Relaxed structures from a DFT study of the aqueous equilibrium [TiO(H2O)5]²⁺ + C6H8O7 ⇌ [Ti(C6H7O7)(OH)(H2O)3]²⁺ + 2 H2O; ligand, in any protonation state: citrate

They can include metastable forms and fragments. Learned potentials proposed many of the starting structures.

A dissolved species (6 C, 14 H, 11 O and 1 Ti atoms, charge +2, singlet), relaxed in B3LYP-D4 in a continuum of water:
32
pbc="F F F"
Ti -0.268 -0.08 -1.741
O 0.496 -0.503 -0.18
C 0.491 -0.142 1.176
C 1.89 -0.427 1.751
C 2.38 -1.842 1.548
O 3.541 -2.124 1.323
O 1.419 -2.758 1.672
C 0.186 1.371 1.322
C -1.007 1.825 0.532
O -1.257 1.437 -0.619
O -1.766 2.702 1.127
C -0.621 -0.936 1.905
O -0.504 -0.881 3.215
O -1.539 -1.5 1.336
H 2.608 0.25 1.274
H 1.901 -0.219 2.832
H 1.046 1.926 0.913
H 0.072 1.649 2.376
O -1.609 0.668 -3.174
O -1.831 -1.297 -1.264
O 0.995 1.515 -2.189
O 0.568 -1.081 -2.939
H -1.348 0.678 -4.111
H -2.727 -1.121 -1.595
H 0.666 -1.075 -3.907
H 1.427 1.532 -3.06
H -1.245 -1.351 3.646
H 1.783 -3.655 1.546
H -2.497 2.991 0.543
H 0.74 2.429 -1.975
H -2.126 1.475 -3.006
H -1.864 -1.453 -0.276

A dissolved species (6 C, 16 H, 12 O and 1 Ti atoms, charge +2, singlet), relaxed in B3LYP-D4 in a continuum of water:
35
pbc="F F F"
Ti -0.042 1.056 -1.163
O -0.254 -0.352 -0.133
C -0.191 -1.313 0.889
C 1.226 -1.921 0.915
C 1.617 -2.477 -0.435
O 1.075 -3.418 -0.973
O 2.632 -1.805 -1
C -0.493 -0.654 2.255
C -1.862 0.002 2.289
O -2.88 -0.607 2.559
O -1.928 1.298 1.987
C -1.243 -2.423 0.606
O -2.034 -2.247 -0.439
O -1.344 -3.393 1.323
H 1.244 -2.743 1.645
H 1.932 -1.145 1.232
H 0.3 0.078 2.456
H -0.466 -1.433 3.027
O 0.277 2.292 0.713
O 0.333 2.933 -2.036
O 2.009 0.896 -1.077
O -0.296 0.419 -2.8
O -1.988 1.707 -0.899
H 2.852 -2.194 -1.87
H -1.049 1.678 1.736
H -1.817 -1.418 -0.908
H 1.141 2.148 1.136
H 0.163 3.257 0.663
H 0.799 3.661 -1.59
H 0.544 2.987 -2.984
H 2.54 1.432 -1.691
H 2.38 -0.017 -1.074
H -0.534 -0.494 -3.043
H -2.362 1.676 0.004
H -2.282 2.535 -1.316

A dissolved species (6 C, 14 H, 11 O and 1 Ti atoms, charge +2, singlet), relaxed in B3LYP-D4 in a continuum of water:
32
pbc="F F F"
Ti -0.075 -0.827 -1.384
O 0.093 0.566 -0.339
C -0.27 1.034 0.935
C 0.987 1.55 1.657
C 2.011 0.49 2.001
O 2.426 -0.382 1.25
O 2.465 0.615 3.238
C -1.028 -0.075 1.724
C -0.642 -1.51 1.406
O -0.582 -1.826 0.115
O -0.475 -2.352 2.268
C -1.29 2.167 0.675
O -1.396 3.022 1.671
O -1.96 2.208 -0.341
H 0.691 2.068 2.575
H 1.491 2.278 1.001
H -2.103 -0.021 1.485
H -0.913 0.097 2.801
O -0.552 -2.585 -2.4
O 1.895 -1.22 -1.182
O 0.521 -0.126 -3.258
O -1.9 -0.081 -1.892
H 3.158 -0.054 3.411
H -2.095 3.68 1.486
H -1.075 -3.305 -2.009
H -0.641 -2.636 -3.367
H 2.27 -2.094 -1.385
H 2.204 -0.922 -0.274
H 1.368 -0.39 -3.657
H -0.112 0.031 -3.98
H -2.09 0.812 -1.509
H -2.383 -0.211 -2.724

A dissolved species (6 C, 16 H, 12 O and 1 Ti atoms, charge +2, singlet), relaxed in B3LYP-D4 in a continuum of water:
35
pbc="F F F"
Ti 1.381 0.115 -2.39
O -0.888 1.305 0.691
C -1.469 0.046 1.017
C -0.4 -0.958 1.478
C 0.679 -1.17 0.46
O 0.52 -0.863 -0.724
O 1.824 -1.69 0.824
C -2.585 0.189 2.082
C -2.126 0.712 3.425
O -1.44 1.857 3.319
O -2.365 0.182 4.49
C -2.17 -0.466 -0.262
O -2.383 0.446 -1.205
O -2.549 -1.608 -0.388
H -0.859 -1.938 1.689
H 0.065 -0.618 2.416
H -3.063 -0.785 2.239
H -3.342 0.893 1.699
O -0.217 0.247 -3.147
O 2.415 0.965 -3.553
O 1.699 -1.801 -3.136
O 1.072 1.741 -1.157
O 3.199 -0.276 -1.292
H -0.805 1.85 1.497
H 1.885 -1.878 1.78
H -1.136 2.166 4.196
H -2.014 1.308 -0.917
H -1.097 0.136 -2.735
H 3.372 1.138 -3.566
H 2.523 -2.263 -2.903
H 0.977 -2.449 -3.056
H 1.85 2.155 -0.746
H 0.383 1.627 -0.448
H 3.187 -0.731 -0.431
H 3.877 0.418 -1.244

A dissolved species with 12 outer waters (6 C, 38 H, 23 O and 1 Ti atoms, charge +2, singlet), relaxed in B3LYP-D4 in a continuum of water:
68
pbc="F F F"
Ti 0.568 0.124 -0.824
O 1.24 0.084 0.871
C 0.893 0.468 2.17
C 2.185 0.823 2.933
C 3.235 -0.263 2.867
O 4.398 -0.046 2.556
O 2.783 -1.46 3.197
C -0.028 1.72 2.152
C -1.207 1.556 1.238
O -1.086 1.102 0.089
O -2.366 1.92 1.692
C 0.128 -0.695 2.854
O -0.113 -0.491 4.114
O -0.246 -1.683 2.225
H 2.606 1.736 2.497
H 1.952 1.02 3.99
H 0.563 2.558 1.751
H -0.356 1.978 3.165
O -0.735 0.304 -2.43
O -0.58 -1.553 -0.406
O 1.185 2.024 -1.238
O 1.822 -0.652 -1.772
H -0.308 0.336 -3.332
H -1.567 -1.464 -0.541
H 2.17 -0.892 -2.683
H 1.604 2.16 -2.137
H -0.705 -1.221 4.552
H 3.503 -2.167 3.129
H -3.09 1.724 0.991
H 0.503 2.761 -1.136
H -1.43 1.018 -2.402
H -0.456 -1.73 0.564
O -0.667 3.879 -1.073
H -1.407 3.425 -1.542
H -0.468 4.667 -1.6
O 2.182 2.358 -3.677
H 1.547 1.814 -4.204
H 2.089 3.268 -3.999
O -4.355 -2.828 1.395
H -4.832 -3.605 1.061
H -5.024 -2.316 1.879
O -4.042 1.267 -0.17
H -4.999 1.341 -0.038
H -3.845 0.304 -0.326
O 2.707 -1.13 -4.194
H 3.029 -2.01 -4.439
H 3.468 -0.497 -4.297
O 4.478 0.896 -4.229
H 3.752 1.541 -4.058
H 4.851 1.155 -5.086
O 4.582 -3.374 3.082
H 4.356 -4.042 2.414
H 5.451 -3.038 2.809
O -3.25 -1.305 -0.605
H -3.663 -1.882 0.087
H -3.588 -1.638 -1.451
O -2.563 2.275 -2.264
H -3.216 1.992 -1.581
H -3.076 2.52 -3.049
O -1.594 -2.23 5.264
H -1.965 -2.781 4.524
H -2.355 -1.794 5.677
O 0.557 0.439 -4.757
H 0.111 0.386 -5.616
H 1.257 -0.258 -4.754
O -2.157 -3.575 2.996
H -2.96 -3.335 2.485
H -1.457 -2.986 2.643

A dissolved species with 12 outer waters (6 C, 38 H, 23 O and 1 Ti atoms, charge +2, singlet), relaxed in B3LYP-D4 in a continuum of water:
68
pbc="F F F"
Ti 0.244 0.19 -1.062
O 1.254 0.077 0.436
C 1.222 0.486 1.771
C 2.684 0.482 2.307
C 3.239 -0.925 2.356
O 3.743 -1.493 1.392
O 3.078 -1.504 3.526
C 0.643 1.91 1.889
C -0.655 2.106 1.154
O -1.023 1.357 0.233
O -1.361 3.137 1.495
C 0.396 -0.534 2.594
O 0.197 -0.175 3.826
O 0.025 -1.603 2.111
H 3.278 1.09 1.613
H 2.708 0.928 3.308
H 1.36 2.613 1.434
H 0.523 2.207 2.938
O -1.349 0.425 -2.328
O -0.848 -1.427 -0.414
O 0.847 2.072 -1.551
O 1.359 -0.595 -2.219
H -1.216 0.971 -3.158
H -1.846 -1.367 -0.315
H 2.305 -0.825 -1.931
H 1.649 2.209 -2.145
H -0.225 -0.921 4.406
H 3.235 -2.512 3.492
H -2.106 3.299 0.775
H 0.169 2.766 -1.789
H -2.258 0.659 -1.979
H -0.509 -1.663 0.487
O -3.454 -1.291 0.032
H -3.603 -1.3 0.99
H -3.969 -2.058 -0.334
O -0.677 -2.027 5.356
H -1.643 -2.081 5.431
H -0.401 -2.851 4.889
O -4.852 -3.369 -0.99
H -4.282 -4.013 -1.441
H -5.489 -3.091 -1.667
O -0.913 1.93 -4.464
H -1.508 1.795 -5.217
H -0.046 1.523 -4.717
O 1.479 0.643 -4.702
H 1.748 0.082 -5.444
H 1.419 0.053 -3.913
O -1.019 3.776 -2.388
H -1.099 3.293 -3.242
H -0.714 4.668 -2.617
O 2.898 2.388 -3.153
H 2.956 3.293 -3.496
H 2.544 1.845 -3.896
O -3.003 3.539 -0.405
H -2.365 3.718 -1.134
H -3.376 2.658 -0.645
O 0.345 -3.936 3.632
H -0.191 -4.698 3.362
H 0.167 -3.236 2.967
O 3.1 -4.088 3.596
H 3.414 -4.532 2.793
H 2.115 -4.173 3.577
O -3.742 1.024 -1.325
H -3.799 0.209 -0.765
H -4.485 0.974 -1.946
O 3.775 -1.063 -1.348
H 4.168 -1.891 -1.663
H 3.742 -1.15 -0.366

A dissolved species with 12 outer waters (6 C, 40 H, 24 O and 1 Ti atoms, charge +2, singlet), relaxed in B3LYP-D4 in a continuum of water:
71
pbc="F F F"
Ti 0.686 0.147 -0.669
O 1.276 -0.152 1.014
C 1.263 0.357 2.315
C 2.635 0.054 2.967
C 3.104 -1.321 2.555
O 3.973 -1.495 1.704
O 2.472 -2.306 3.151
C 1.028 1.889 2.32
C -0.052 2.347 1.38
O -0.147 1.922 0.217
O -0.861 3.254 1.831
C 0.09 -0.335 3.059
O 0.235 -0.441 4.344
O -0.906 -0.722 2.448
H 3.36 0.791 2.607
H 2.56 0.128 4.058
H 1.953 2.367 1.959
H 0.833 2.249 3.337
O -0.173 0.985 -2.29
O -1.255 -0.509 -0.186
O 2.296 1.22 -1.192
O 1.021 -1.424 -1.464
H -0.659 0.437 -2.984
H -2.002 0.121 -0.406
H 0.324 -1.979 -1.891
H 3.155 1.107 -0.67
H -0.503 -1.02 4.771
H 2.659 -3.208 2.706
H -1.565 3.493 1.116
H 2.153 2.174 -1.477
H -0.544 1.913 -2.291
H -1.253 -0.629 0.799
O 4.496 0.758 0.132
H 5.226 0.561 -0.475
H 4.375 -0.059 0.672
O -3.178 1.693 -3.455
H -2.695 0.906 -3.8
H -3.989 1.766 -3.981
O -2.586 3.681 -0.018
H -3.332 4.28 0.143
H -2.97 2.786 -0.215
O 2.586 -4.581 1.947
H 1.779 -4.387 1.399
H 3.313 -4.688 1.315
O -1.515 -3.388 2.828
H -1.502 -2.429 2.626
H -2.398 -3.693 2.568
O -1.385 -2.497 -2.199
H -1.707 -3.407 -2.111
H -1.631 -2.034 -1.373
O -1.531 -0.426 -4.006
H -1.053 -0.618 -4.85
H -1.597 -1.275 -3.513
O -3.266 1.164 -0.783
H -3.322 1.316 -1.763
H -4.126 0.8 -0.524
O -1.421 -2.107 5.381
H -1.56 -2.728 4.631
H -2.305 -1.775 5.605
O -1.19 3.435 -2.469
H -1.618 3.672 -1.618
H -1.924 3.07 -3.008
O 1.688 3.69 -1.897
H 0.759 3.687 -2.203
H 2.195 4.077 -2.627
O -0.179 -0.952 -6.32
H 0.66 -0.467 -6.374
H -0.66 -0.697 -7.123
O 0.306 -3.857 0.668
H -0.334 -3.706 1.398
H 0.435 -2.987 0.254

A dissolved species with 12 outer waters (6 C, 40 H, 24 O and 1 Ti atoms, charge +2, singlet), relaxed in B3LYP-D4 in a continuum of water:
71
pbc="F F F"
Ti 0.433 0.107 -0.352
O 0.945 -0.271 1.345
C 0.813 0.207 2.651
C 2.126 -0.106 3.402
C 2.522 -1.557 3.248
O 3.55 -1.914 2.683
O 1.655 -2.401 3.769
C 0.58 1.743 2.654
C -0.522 2.161 1.722
O -0.586 1.745 0.552
O -1.405 2.989 2.182
C -0.409 -0.479 3.315
O -0.492 -0.257 4.598
O -1.234 -1.12 2.675
H 2.921 0.518 2.978
H 2.014 0.133 4.469
H 1.502 2.217 2.281
H 0.386 2.105 3.669
O -0.523 0.864 -1.957
O -1.396 -0.824 0.025
O 1.873 1.448 -0.702
O 1.066 -1.323 -1.271
H -0.92 0.271 -2.672
H -2.217 -0.292 -0.196
H 0.45 -2.014 -1.63
H 2.779 1.127 -1.055
H -1.323 -0.686 5.011
H 1.924 -3.365 3.609
H -2.135 3.151 1.472
H 1.606 2.31 -1.149
H -1.002 1.739 -1.953
H -1.425 -1.023 1
O 3.695 -1.864 -0.198
H 2.761 -1.844 -0.484
H 3.662 -1.826 0.777
O 0.556 -0.55 -5.508
H 0.626 0.315 -5.94
H 1.314 -0.586 -4.875
O 1.015 3.716 -1.747
H 1.465 4.016 -2.552
H 0.075 3.614 -2.001
O -1.814 3.183 -2.145
H -2.269 3.355 -1.292
H -2.489 2.727 -2.693
O -3.184 3.201 0.336
H -4.005 3.687 0.51
H -3.445 2.27 0.11
O 2.556 -0.79 -3.605
H 3.03 -1.608 -3.822
H 2.027 -1.01 -2.804
O -3.565 0.634 -0.536
H -3.627 0.797 -1.513
H -4.386 0.178 -0.294
O -1.544 -0.67 -3.797
H -1.474 -1.537 -3.341
H -0.826 -0.655 -4.484
O -2.574 -1.272 5.755
H -2.364 -2.096 6.226
H -3.268 -1.518 5.121
O 2.254 -4.93 3.433
H 1.643 -5.363 2.816
H 3.132 -5.047 3.034
O -3.504 1.2 -3.211
H -2.911 0.505 -3.578
H -4.306 1.186 -3.754
O -1.073 -2.778 -2.038
H -1.229 -3.735 -2.017
H -1.483 -2.414 -1.229
O 4.095 0.487 -1.581
H 3.765 0.146 -2.44
H 4.114 -0.325 -1.014
